Relaxed structures from a DFT study of SiH3 adsorbed on bare Ru(0001)

They can include metastable forms and reference structures, such as a clean host or a free molecule. Learned potentials proposed many of the starting structures, and made any amorphous part.

A slab (H3Ru64Si), relaxed in r2SCAN+rVV10 with the first 32 atoms held:
68
Lattice="10.788 0 0 -5.394 9.3427 0 0 0 23" pbc="T T F"
Ru 0 1.557 5
Ru 2.697 1.557 5
Ru 5.394 1.557 5
Ru 8.091 1.557 5
Ru -1.349 3.893 5
Ru 1.349 3.893 5
Ru 4.045 3.893 5
Ru 6.743 3.893 5
Ru -2.697 6.229 5
Ru 0 6.229 5
Ru 2.697 6.229 5
Ru 5.394 6.229 5
Ru -4.045 8.564 5
Ru -1.349 8.564 5
Ru 1.349 8.564 5
Ru 4.045 8.564 5
Ru 1.349 0.779 7.126
Ru 4.045 0.779 7.126
Ru 6.743 0.779 7.126
Ru 9.44 0.779 7.126
Ru 0 3.114 7.126
Ru 2.697 3.114 7.126
Ru 5.394 3.114 7.126
Ru 8.091 3.114 7.126
Ru -1.349 5.45 7.126
Ru 1.349 5.45 7.126
Ru 4.045 5.45 7.126
Ru 6.743 5.45 7.126
Ru -2.697 7.786 7.126
Ru 0 7.786 7.126
Ru 2.697 7.786 7.126
Ru 5.394 7.786 7.126
Ru 0.009 1.545 9.248
Ru -1.336 3.886 9.246
Ru 1.364 3.891 9.248
Ru 4.055 3.875 9.23
Ru 2.7 6.224 9.236
Ru 5.41 6.219 9.236
Ru -4.025 8.565 9.23
Ru 1.345 8.567 9.208
Ru 4.051 8.564 9.236
Ru 8.105 1.546 9.253
Ru 2.702 1.554 9.26
Ru 5.406 1.557 9.257
Ru 6.749 3.892 9.251
Ru -2.693 6.223 9.252
Ru 0.017 6.223 9.253
Ru -1.342 8.554 9.257
Ru 1.364 0.795 11.293
Ru 4.054 0.774 11.296
Ru 6.755 0.776 11.291
Ru 9.441 0.802 11.306
Ru 0.011 3.108 11.296
Ru 2.691 3.092 11.293
Ru 5.413 3.09 11.294
Ru 8.096 3.108 11.293
Ru -1.341 5.449 11.293
Ru 1.329 5.437 11.306
Ru 6.793 5.421 11.296
Ru -2.666 7.782 11.294
Ru 0.009 7.776 11.291
Ru 2.672 7.8 11.32
Ru 4.061 5.395 11.373
Ru 5.449 7.8 11.373
H 4.206 5.263 13.055
Si 3.972 7.049 13.103
H 5.635 7.741 13.055
H 3.949 7.063 14.586

A slab (H3Ru64Si), relaxed in rev-vdW-DF2 with the first 32 atoms held:
68
Lattice="10.8452 0 0 -5.4226 9.3922 0 0 0 23.1219" pbc="T T F"
Ru 0 1.565 5.027
Ru 2.711 1.565 5.027
Ru 5.423 1.565 5.027
Ru 8.134 1.565 5.027
Ru -1.356 3.914 5.027
Ru 1.356 3.914 5.027
Ru 4.066 3.914 5.027
Ru 6.779 3.914 5.027
Ru -2.711 6.262 5.027
Ru 0 6.262 5.027
Ru 2.711 6.262 5.027
Ru 5.423 6.262 5.027
Ru -4.066 8.609 5.027
Ru -1.356 8.609 5.027
Ru 1.356 8.609 5.027
Ru 4.066 8.609 5.027
Ru 1.356 0.783 7.164
Ru 4.066 0.783 7.164
Ru 6.779 0.783 7.164
Ru 9.49 0.783 7.164
Ru 0 3.131 7.164
Ru 2.711 3.131 7.164
Ru 5.423 3.131 7.164
Ru 8.134 3.131 7.164
Ru -1.356 5.479 7.164
Ru 1.356 5.479 7.164
Ru 4.066 5.479 7.164
Ru 6.779 5.479 7.164
Ru -2.711 7.827 7.164
Ru 0 7.827 7.164
Ru 2.711 7.827 7.164
Ru 5.423 7.827 7.164
Ru 0.014 1.562 9.294
Ru 2.718 1.553 9.281
Ru 5.422 1.565 9.294
Ru 8.14 1.565 9.286
Ru -1.353 3.913 9.293
Ru 1.358 3.911 9.297
Ru 4.08 3.913 9.293
Ru 6.788 3.911 9.296
Ru -2.704 6.256 9.297
Ru 0.011 6.257 9.302
Ru 2.718 6.253 9.29
Ru 5.423 6.259 9.301
Ru -4.054 8.604 9.283
Ru -1.357 8.605 9.286
Ru 1.36 8.605 9.285
Ru 4.076 8.605 9.285
Ru 8.138 3.14 11.349
Ru 2.715 7.831 11.346
Ru 1.297 0.734 11.447
Ru 4.128 0.739 11.441
Ru 6.818 0.768 11.371
Ru 9.454 0.765 11.371
Ru -0.028 3.17 11.373
Ru 2.716 3.212 11.407
Ru 5.456 3.172 11.374
Ru -1.343 5.481 11.351
Ru 1.346 5.485 11.357
Ru 4.082 5.488 11.357
Ru 6.774 5.481 11.35
Ru -2.708 7.807 11.35
Ru 0.001 7.822 11.352
Ru 5.422 7.821 11.353
H -0.042 1.53 12.438
H 5.477 1.531 12.439
H 2.705 3.302 13.127
Si 2.714 1.503 13.175

A slab (H3Ru64Si), relaxed in vdW-DF2 with the first 32 atoms held:
68
Lattice="11.1785 0 0 -5.5893 9.6809 0 0 0 23.8326" pbc="T T F"
Ru 0 1.613 5.181
Ru 2.795 1.613 5.181
Ru 5.589 1.613 5.181
Ru 8.384 1.613 5.181
Ru -1.398 4.034 5.181
Ru 1.398 4.034 5.181
Ru 4.191 4.034 5.181
Ru 6.987 4.034 5.181
Ru -2.795 6.455 5.181
Ru 0 6.455 5.181
Ru 2.795 6.455 5.181
Ru 5.589 6.455 5.181
Ru -4.191 8.874 5.181
Ru -1.398 8.874 5.181
Ru 1.398 8.874 5.181
Ru 4.191 8.874 5.181
Ru 1.398 0.807 7.384
Ru 4.191 0.807 7.384
Ru 6.987 0.807 7.384
Ru 9.782 0.807 7.384
Ru 0 3.227 7.384
Ru 2.795 3.227 7.384
Ru 5.589 3.227 7.384
Ru 8.384 3.227 7.384
Ru -1.398 5.647 7.384
Ru 1.398 5.647 7.384
Ru 4.191 5.647 7.384
Ru 6.987 5.647 7.384
Ru -2.795 8.068 7.384
Ru 0 8.068 7.384
Ru 2.795 8.068 7.384
Ru 5.589 8.068 7.384
Ru 0.008 1.611 9.573
Ru 2.801 1.61 9.567
Ru 5.595 1.614 9.575
Ru 8.392 1.605 9.591
Ru -1.395 4.032 9.579
Ru 1.404 4.028 9.573
Ru 4.201 4.028 9.574
Ru 6.997 4.032 9.58
Ru -2.788 6.446 9.58
Ru 2.801 6.446 9.575
Ru 0.012 6.452 9.591
Ru 5.592 6.452 9.59
Ru -4.183 8.87 9.574
Ru -1.394 8.869 9.575
Ru 1.401 8.872 9.575
Ru 4.202 8.873 9.575
Ru 7.001 0.804 11.699
Ru 9.773 0.807 11.7
Ru -0.029 3.244 11.69
Ru 5.627 3.247 11.692
Ru 8.388 3.218 11.7
Ru -1.388 5.648 11.7
Ru 6.986 5.648 11.699
Ru 1.394 5.655 11.7
Ru 4.202 5.657 11.7
Ru -2.793 8.026 11.692
Ru 0.009 8.056 11.699
Ru 2.797 8.067 11.702
Ru 5.587 8.054 11.7
Ru 1.353 0.776 11.78
Ru 4.243 0.778 11.777
Ru 2.799 3.282 11.78
H 1.325 0.77 13.535
H 4.261 0.767 13.534
H 2.788 3.306 13.536
Si 2.796 1.612 13.738

A slab (H3Ru64Si), relaxed in RPBE with the first 32 atoms held:
68
Lattice="10.939 0 0 -5.4695 9.4735 0 0 0 23.322" pbc="T T F"
Ru 0 1.579 5.07
Ru 2.735 1.579 5.07
Ru 5.47 1.579 5.07
Ru 8.204 1.579 5.07
Ru -1.368 3.947 5.07
Ru 1.368 3.947 5.07
Ru 4.102 3.947 5.07
Ru 6.837 3.947 5.07
Ru -2.735 6.316 5.07
Ru 0 6.316 5.07
Ru 2.735 6.316 5.07
Ru 5.469 6.316 5.07
Ru -4.102 8.684 5.07
Ru -1.368 8.684 5.07
Ru 1.368 8.684 5.07
Ru 4.102 8.684 5.07
Ru 1.368 0.79 7.226
Ru 4.102 0.79 7.226
Ru 6.837 0.79 7.226
Ru 9.572 0.79 7.226
Ru 0 3.158 7.226
Ru 2.735 3.158 7.226
Ru 5.469 3.158 7.226
Ru 8.204 3.158 7.226
Ru -1.368 5.526 7.226
Ru 1.368 5.526 7.226
Ru 4.102 5.526 7.226
Ru 6.837 5.526 7.226
Ru -2.735 7.895 7.226
Ru 0 7.895 7.226
Ru 2.735 7.895 7.226
Ru 5.47 7.895 7.226
Ru 0.011 1.576 9.373
Ru 2.735 1.571 9.355
Ru 5.474 1.579 9.369
Ru 8.21 1.573 9.377
Ru -1.363 3.945 9.372
Ru 1.374 3.941 9.378
Ru 4.113 3.942 9.372
Ru 6.849 3.946 9.38
Ru -2.728 6.31 9.379
Ru 0.014 6.311 9.386
Ru 2.743 6.306 9.371
Ru 5.474 6.312 9.385
Ru -4.087 8.681 9.364
Ru -1.364 8.671 9.374
Ru 1.373 8.68 9.368
Ru 4.114 8.679 9.368
Ru 6.861 0.793 11.441
Ru 5.515 3.18 11.444
Ru 8.198 3.156 11.445
Ru -1.352 5.526 11.445
Ru 4.114 5.536 11.448
Ru 6.838 5.53 11.446
Ru -2.735 7.87 11.447
Ru 0.013 7.879 11.446
Ru 2.743 7.897 11.444
Ru 5.472 7.886 11.449
Ru 4.174 0.763 11.507
Ru 9.544 0.769 11.47
Ru -0.018 3.196 11.467
Ru 2.759 3.222 11.518
Ru 1.361 5.529 11.453
Ru 1.325 0.742 11.56
H -0.046 1.561 12.516
H 4.405 0.945 13.207
Si 2.714 1.494 13.334
H 2.905 3.232 13.258

A slab (H3Ru64Si), relaxed in rev-vdW-DF2 with the first 32 atoms held:
68
Lattice="10.8452 0 0 -5.4226 9.3922 0 0 0 23.1219" pbc="T T F"
Ru 0 1.565 5.027
Ru 2.711 1.565 5.027
Ru 5.423 1.565 5.027
Ru 8.134 1.565 5.027
Ru -1.356 3.914 5.027
Ru 1.356 3.914 5.027
Ru 4.066 3.914 5.027
Ru 6.779 3.914 5.027
Ru -2.711 6.262 5.027
Ru 0 6.262 5.027
Ru 2.711 6.262 5.027
Ru 5.423 6.262 5.027
Ru -4.066 8.609 5.027
Ru -1.356 8.609 5.027
Ru 1.356 8.609 5.027
Ru 4.066 8.609 5.027
Ru 1.356 0.783 7.164
Ru 4.066 0.783 7.164
Ru 6.779 0.783 7.164
Ru 9.49 0.783 7.164
Ru 0 3.131 7.164
Ru 2.711 3.131 7.164
Ru 5.423 3.131 7.164
Ru 8.134 3.131 7.164
Ru -1.356 5.479 7.164
Ru 1.356 5.479 7.164
Ru 4.066 5.479 7.164
Ru 6.779 5.479 7.164
Ru -2.711 7.827 7.164
Ru 0 7.827 7.164
Ru 2.711 7.827 7.164
Ru 5.423 7.827 7.164
Ru 0.008 1.556 9.29
Ru 2.719 1.563 9.298
Ru 5.43 1.553 9.298
Ru 8.141 1.559 9.292
Ru -1.352 3.909 9.291
Ru 1.367 3.908 9.288
Ru 4.078 3.91 9.28
Ru 6.783 3.901 9.287
Ru -2.704 6.262 9.296
Ru 0.009 6.261 9.29
Ru 2.715 6.258 9.295
Ru 5.425 6.26 9.288
Ru -4.053 8.605 9.282
Ru -1.341 8.608 9.302
Ru 1.355 8.612 9.302
Ru 4.071 8.603 9.285
Ru 0.014 3.125 11.347
Ru 1.355 0.78 11.354
Ru 4.069 0.784 11.354
Ru 6.789 0.79 11.354
Ru 9.495 0.772 11.353
Ru 2.718 3.123 11.354
Ru 5.413 3.104 11.354
Ru 8.141 3.108 11.367
Ru 4.032 5.435 11.446
Ru 6.832 5.441 11.42
Ru -1.322 5.483 11.366
Ru 1.327 5.46 11.374
Ru -2.692 7.845 11.359
Ru -0.008 7.826 11.356
Ru 2.704 7.853 11.377
Ru 5.437 7.917 11.398
H 8.113 4.727 12.486
H 2.708 6.144 12.469
Si 5.472 6.304 13.132
H 5.44 6.315 14.633

A slab (H3Ru64Si), relaxed in vdW-DF2 with the first 32 atoms held:
68
Lattice="11.1785 0 0 -5.5893 9.6809 0 0 0 23.8326" pbc="T T F"
Ru 0 1.613 5.181
Ru 2.795 1.613 5.181
Ru 5.589 1.613 5.181
Ru 8.384 1.613 5.181
Ru -1.398 4.034 5.181
Ru 1.398 4.034 5.181
Ru 4.191 4.034 5.181
Ru 6.987 4.034 5.181
Ru -2.795 6.455 5.181
Ru 0 6.455 5.181
Ru 2.795 6.455 5.181
Ru 5.589 6.455 5.181
Ru -4.191 8.874 5.181
Ru -1.398 8.874 5.181
Ru 1.398 8.874 5.181
Ru 4.191 8.874 5.181
Ru 1.398 0.807 7.384
Ru 4.191 0.807 7.384
Ru 6.987 0.807 7.384
Ru 9.782 0.807 7.384
Ru 0 3.227 7.384
Ru 2.795 3.227 7.384
Ru 5.589 3.227 7.384
Ru 8.384 3.227 7.384
Ru -1.398 5.647 7.384
Ru 1.398 5.647 7.384
Ru 4.191 5.647 7.384
Ru 6.987 5.647 7.384
Ru -2.795 8.068 7.384
Ru 0 8.068 7.384
Ru 2.795 8.068 7.384
Ru 5.589 8.068 7.384
Ru 0.008 1.604 9.575
Ru 2.803 1.611 9.581
Ru 5.596 1.6 9.582
Ru 8.39 1.606 9.576
Ru -1.393 4.03 9.576
Ru 1.407 4.029 9.572
Ru 4.204 4.034 9.564
Ru 6.99 4.022 9.572
Ru 2.8 6.449 9.58
Ru -2.788 6.454 9.584
Ru 0.009 6.453 9.574
Ru 5.591 6.451 9.577
Ru -4.18 8.869 9.566
Ru -1.381 8.874 9.585
Ru 1.395 8.879 9.586
Ru 4.197 8.867 9.571
Ru 1.394 0.802 11.699
Ru 4.193 0.81 11.697
Ru 7.002 0.818 11.699
Ru 9.787 0.789 11.698
Ru 0.017 3.222 11.691
Ru 2.805 3.222 11.698
Ru 5.575 3.195 11.697
Ru 8.388 3.202 11.714
Ru 1.361 5.622 11.724
Ru -1.358 5.655 11.715
Ru -2.769 8.092 11.701
Ru -0.012 8.066 11.699
Ru 2.78 8.104 11.721
Ru 4.152 5.598 11.82
Ru 7.049 5.602 11.787
Ru 5.606 8.175 11.765
H -2.799 4.868 12.823
H 2.77 6.311 12.804
Si 5.646 6.497 13.494
H 5.614 6.527 14.987

A slab (H3Ru64Si), relaxed in RPBE with the first 32 atoms held:
68
Lattice="10.939 0 0 -5.4695 9.4735 0 0 0 23.322" pbc="T T F"
Ru 0 1.579 5.07
Ru 2.735 1.579 5.07
Ru 5.47 1.579 5.07
Ru 8.204 1.579 5.07
Ru -1.368 3.947 5.07
Ru 1.368 3.947 5.07
Ru 4.102 3.947 5.07
Ru 6.837 3.947 5.07
Ru -2.735 6.316 5.07
Ru 0 6.316 5.07
Ru 2.735 6.316 5.07
Ru 5.469 6.316 5.07
Ru -4.102 8.684 5.07
Ru -1.368 8.684 5.07
Ru 1.368 8.684 5.07
Ru 4.102 8.684 5.07
Ru 1.368 0.79 7.226
Ru 4.102 0.79 7.226
Ru 6.837 0.79 7.226
Ru 9.572 0.79 7.226
Ru 0 3.158 7.226
Ru 2.735 3.158 7.226
Ru 5.469 3.158 7.226
Ru 8.204 3.158 7.226
Ru -1.368 5.526 7.226
Ru 1.368 5.526 7.226
Ru 4.102 5.526 7.226
Ru 6.837 5.526 7.226
Ru -2.735 7.895 7.226
Ru 0 7.895 7.226
Ru 2.735 7.895 7.226
Ru 5.47 7.895 7.226
Ru 0.008 1.569 9.371
Ru 2.743 1.576 9.378
Ru 5.477 1.565 9.38
Ru 8.211 1.572 9.373
Ru -1.363 3.943 9.371
Ru 1.379 3.942 9.368
Ru 4.114 3.944 9.361
Ru 6.841 3.935 9.368
Ru -2.727 6.317 9.377
Ru 0.009 6.315 9.371
Ru 2.739 6.312 9.375
Ru 5.472 6.314 9.366
Ru -4.088 8.679 9.363
Ru -1.351 8.683 9.383
Ru 1.366 8.686 9.384
Ru 4.107 8.677 9.366
Ru 1.365 0.786 11.448
Ru 4.104 0.792 11.447
Ru 6.848 0.797 11.448
Ru 9.578 0.776 11.446
Ru 5.46 3.13 11.449
Ru 0.015 3.153 11.44
Ru 2.742 3.151 11.447
Ru 8.211 3.138 11.461
Ru -1.335 5.528 11.461
Ru 1.34 5.507 11.47
Ru 4.064 5.483 11.549
Ru 6.895 5.486 11.524
Ru -2.715 7.914 11.453
Ru -0.009 7.894 11.45
Ru 2.727 7.921 11.473
Ru 5.485 7.988 11.496
H 8.182 4.768 12.575
H 2.735 6.183 12.56
Si 5.517 6.36 13.233
H 5.486 6.378 14.739
